Relaxed structures: MgSe0.6875Te0.3125/CdS0.625Te0.375 on ZnTe(110)

Each layer is strained to the substrate's lattice, and an alloy is one quasirandom cell.

Bulk MgSe0.6875Te0.3125, strained in its (110) plane (16 Mg, 11 Se and 5 Te atoms), relaxed in r2SCAN+rVV10:
32
Lattice="8.6083 0 0 0 12.174 0 0 0 8.623" pbc="T T T"
Mg 4.19 0.123 1.091
Se 2.132 4.566 1.117
Se 6.474 4.561 1.119
Mg 0 6.035 1.091
Se 2.173 10.643 1.114
Te 6.434 10.661 1.114
Mg 0.113 0.008 1.209
Mg 4.304 5.924 1.204
Mg 2.169 8.997 3.122
Se 0.005 1.626 3.21
Se 4.279 1.637 3.216
Mg 2.125 3.078 3.223
Mg 6.459 3.06 3.217
Se 0.022 7.51 3.219
Se 4.272 7.49 3.223
Mg 6.431 8.88 3.217
Mg 0.002 0.126 5.281
Se 2.137 4.572 5.333
Se 6.467 4.562 5.343
Mg 4.299 5.968 5.284
Te 6.43 10.653 5.333
Mg 4.3 0.236 5.404
Mg 0.005 6.049 5.376
Te 2.177 10.641 5.351
Mg 2.241 3.234 7.532
Mg 6.358 3.192 7.549
Mg 6.596 9.034 7.534
Te 0.014 1.621 7.584
Se 4.281 1.652 7.581
Se 0.042 7.488 7.558
Te 4.304 7.498 7.571
Mg 2.063 9.111 7.648

Bulk CdS0.625Te0.375, strained in its (110) plane (CdS0.625Te0.375), relaxed in r2SCAN+rVV10:
{"group": "Pm", "cell": {"a": 8.608, "b": 8.668, "c": 12.174, "beta": 90.0}, "sites": [["Cd", "1a", 0.5015, 0, 0.9747], ["Cd", "1a", 0.5211, 0, 0.5165], ["Cd", "1a", 0.9819, 0, 0.4932], ["Cd", "1a", 0.9994, 0, 0.969], ["Cd", "1b", 0.4987, 0.5, 0.5312], ["Cd", "1b", 0.5189, 0.5, 0.9902], ["Cd", "1b", 0.9829, 0.5, 0.9848], ["Cd", "1b", 0.9977, 0.5, 0.5073], ["Cd", "2c", 0.23, 0.2499, 0.2616], ["Cd", "2c", 0.2494, 0.2684, 0.7607], ["Cd", "2c", 0.7518, 0.2513, 0.7462], ["Cd", "2c", 0.7676, 0.2691, 0.2456], ["S", "1a", 0.7609, 0, 0.6352], ["S", "1b", 0.2407, 0.5, 0.6328], ["S", "1b", 0.7554, 0.5, 0.1169], ["S", "1b", 0.7571, 0.5, 0.6331], ["S", "2c", 0.5068, 0.257, 0.8672], ["S", "2c", 0.9913, 0.2561, 0.3847], ["S", "2c", 0.994, 0.2569, 0.8669], ["Te", "1a", 0.2429, 0, 0.6331], ["Te", "1a", 0.2459, 0, 0.1169], ["Te", "1a", 0.7548, 0, 0.1182], ["Te", "1b", 0.2466, 0.5, 0.1175], ["Te", "2c", 0.5059, 0.2568, 0.3819]]}

A superlattice of the two layers (32 Cd, 32 Mg, 20 S, 22 Se and 22 Te atoms), relaxed in r2SCAN:
128
Lattice="8.6083 0 0 0 12.174 0 0 0 34.5823" pbc="T T T"
Mg 0.007 6.075 1.037
Mg 0.115 0.161 1.065
Mg 4.181 0.154 1.06
Se 2.11 4.571 1.145
Te 6.468 10.755 1.148
Se 6.499 4.578 1.211
Se 2.133 10.756 1.196
Mg 4.3 5.895 1.27
Mg 2.151 9.036 3.136
Se 0.012 1.662 3.161
Se 4.29 1.663 3.207
Se 0.024 7.533 3.19
Se 4.279 7.544 3.223
Mg 6.456 8.933 3.219
Mg 2.135 3.099 3.256
Mg 6.471 3.081 3.29
Mg 0.005 0.148 5.214
Se 2.145 4.602 5.348
Mg 4.293 6.012 5.272
Te 6.432 10.678 5.347
Mg 4.292 0.254 5.385
Se 6.465 4.61 5.378
Mg 0.017 6.084 5.361
Te 2.171 10.666 5.366
Te 0.013 1.644 7.531
Mg 2.251 3.239 7.538
Mg 6.584 9.039 7.541
Se 4.287 1.666 7.563
Mg 6.354 3.213 7.562
Se 0.035 7.51 7.55
Te 4.275 7.543 7.555
Mg 2.031 9.155 7.667
Mg 4.194 0.144 9.688
Se 2.142 4.587 9.735
Se 6.467 4.593 9.737
Mg 0.004 6.049 9.697
Se 2.165 10.686 9.742
Te 6.445 10.695 9.721
Mg 0.113 0.058 9.796
Mg 4.302 5.971 9.798
Mg 2.158 9.035 11.743
Se 0.016 1.663 11.797
Se 4.289 1.654 11.814
Mg 2.146 3.104 11.845
Mg 6.464 3.081 11.825
Se 0.029 7.534 11.82
Se 4.278 7.549 11.796
Mg 6.453 8.925 11.825
Mg 0.007 0.138 13.841
Mg 4.291 5.992 13.817
Se 6.47 4.604 13.931
Mg 4.289 0.261 14.001
Se 2.147 4.589 13.954
Mg 0.025 6.071 13.972
Te 2.175 10.661 13.981
Te 6.428 10.677 13.954
Te 0.02 1.682 16.113
Mg 6.361 3.231 16.137
Te 4.263 7.543 16.083
Mg 6.59 9 16.123
Se 4.286 1.702 16.154
Mg 2.249 3.264 16.178
Se 0.054 7.508 16.156
Mg 2.03 9.176 16.313
S 6.5 4.475 18.229
Cd 4.155 0.084 18.328
S 2.122 4.474 18.304
Cd 4.314 5.797 18.257
S 2.129 10.663 18.258
Te 6.467 10.659 18.302
Cd 0.139 0.085 18.404
Cd 0.009 5.959 18.357
Cd 6.459 2.892 20.24
Cd 2.009 9.153 20.31
S 4.248 1.584 20.425
Te 4.252 7.49 20.449
S 0.051 1.596 20.453
Cd 2.144 3.07 20.452
S 0.079 7.457 20.462
Cd 6.626 8.952 20.499
Te 6.519 4.409 22.616
Te 2.107 10.709 22.645
Cd 4.29 0.282 22.662
Cd 0.001 0.358 22.686
S 2.056 4.396 22.658
Cd 4.127 5.834 22.667
Cd 0.15 6.127 22.678
Te 6.492 10.722 22.661
Cd 6.626 8.96 24.826
S 0.052 1.589 24.919
S 4.248 1.582 24.898
Cd 2.139 3.06 24.852
S 0.074 7.458 24.893
Te 4.256 7.481 24.895
Cd 6.461 2.893 24.974
Cd 2.007 9.153 24.982
Cd 0.134 0.144 27.029
Cd 4.145 0.086 27.013
S 2.097 4.439 27.012
S 6.532 4.433 27.006
Cd 4.32 5.696 27.033
Cd 0.016 5.962 27.013
S 2.105 10.711 27.001
Te 6.48 10.693 27.016
Cd 6.462 2.891 29.033
Cd 2.006 9.141 29.007
S 0.053 1.592 29.136
S 4.247 1.585 29.125
S 0.073 7.45 29.137
Cd 2.14 3.068 29.173
Te 4.25 7.469 29.18
Cd 6.621 8.947 29.196
Te 2.101 10.711 31.332
Cd 4.29 0.272 31.354
Cd 8.605 0.36 31.374
S 2.058 4.403 31.368
Te 6.517 4.411 31.387
Cd 4.129 5.85 31.438
Cd 0.145 6.134 31.365
Te 6.492 10.722 31.351
Cd 2.139 3.044 33.543
S 0.046 1.555 33.64
S 4.247 1.551 33.608
S 0.061 7.473 33.577
Cd 6.625 9.014 33.556
Cd 6.454 2.883 33.74
Te 4.268 7.511 33.653
Cd 2.008 9.158 33.658
